Relaxed structures: F-43m GaSb(110) on Fm-3m RbH(110)

1 cell of GaSb(110) on 1 of RbH(110), with [1-10] along [1-10]; the film is strained by −2.4% and −2.4% in the plane and +1.6% along its normal. The learned potential PET-MAD placed the film on the substrate, for up to three pairs of terminations. DFT then relaxed up to 6 Å on each side of the interface, with the rest of the substrate held and the rest of the film rigid, and the same atoms of each slab alone.

The interface (11 Ga, 9 H, 9 Rb and 11 Sb atoms), relaxed in r2SCAN+rVV10:
40
Lattice="4.2148 0 0 0 5.9607 0 0 0 56" pbc="T T F"
Rb 4.213 5.96 7.607
H 0.003 2.979 7.781
H 2.1 5.958 9.586
Rb 2.116 2.987 9.702
Rb 4.199 5.96 11.782
H 4.214 2.976 11.856
H 2.107 0 13.897
Rb 2.107 2.98 13.897
Rb 0 0 16.005
H 0 2.98 16.005
H 2.107 0 18.112
Rb 2.107 2.98 18.112
Rb 0.002 0.001 20.095
H 0.003 2.981 20.384
H 2.112 0.009 21.991
Rb 2.112 3.008 22.561
Rb 0.007 0.065 23.862
H 0.009 3.643 24.685
Sb 2.116 1.504 26.141
Ga 0.009 3.026 26.223
Sb 0.01 4.617 28.321
Ga 2.117 0.187 28.378
Ga 0.01 3.156 30.521
Sb 2.118 1.629 30.559
Ga 2.119 0.168 32.733
Sb 0.011 4.6 32.732
Sb 2.118 1.62 34.927
Ga 0.011 3.148 34.927
Ga 2.119 0.168 37.122
Sb 0.011 4.6 37.122
Sb 2.118 1.62 39.316
Ga 0.011 3.148 39.317
Ga 2.119 0.168 41.511
Sb 0.011 4.6 41.511
Sb 2.119 1.597 43.728
Ga 0.012 3.133 43.681
Sb 0.009 4.611 45.85
Ga 2.119 0.204 46.006
Ga 0.005 2.681 47.59
Sb 2.113 1.39 48.394

The slab of Fm-3m RbH(110) alone (9 H and 9 Rb atoms), relaxed in r2SCAN+rVV10:
18
Lattice="4.2148 0 0 0 5.9607 0 0 0 30.24" pbc="T T F"
Rb 4.213 5.96 6.748
H 0.003 2.979 6.922
H 2.1 5.958 8.727
Rb 2.116 2.987 8.843
Rb 4.199 5.96 10.922
H 4.214 2.976 10.997
H 2.107 0 13.038
Rb 2.107 2.98 13.038
Rb 0 0 15.145
H 0 2.98 15.145
H 2.107 0 17.253
Rb 2.107 2.98 17.253
Rb 0.001 0.002 19.349
H 0 2.978 19.279
Rb 2.11 2.982 21.425
H 2.111 5.958 21.542
H 4.211 2.976 23.336
Rb 0.009 0.001 23.492

The strained slab of F-43m GaSb(110) alone (11 Ga and 11 Sb atoms), relaxed in r2SCAN+rVV10:
22
Lattice="4.2148 0 0 0 5.9607 0 0 0 35.84" pbc="T T F"
Sb 2.119 1.378 6.633
Ga 0.012 2.676 7.434
Ga 2.121 0.199 9.031
Sb 0.014 4.606 9.182
Sb 2.121 1.592 11.302
Ga 0.014 3.128 11.364
Ga 2.122 0.165 13.531
Sb 0.014 4.597 13.53
Sb 2.122 1.617 15.725
Ga 0.015 3.146 15.726
Ga 2.122 0.165 17.92
Sb 0.014 4.597 17.92
Sb 2.122 1.617 20.115
Ga 0.015 3.146 20.115
Ga 2.122 0.165 22.31
Sb 0.014 4.597 22.309
Sb 2.123 1.594 24.526
Ga 0.016 3.13 24.48
Sb 0.012 4.609 26.648
Ga 2.122 0.201 26.805
Ga 0.009 2.678 28.388
Sb 2.116 1.387 29.193
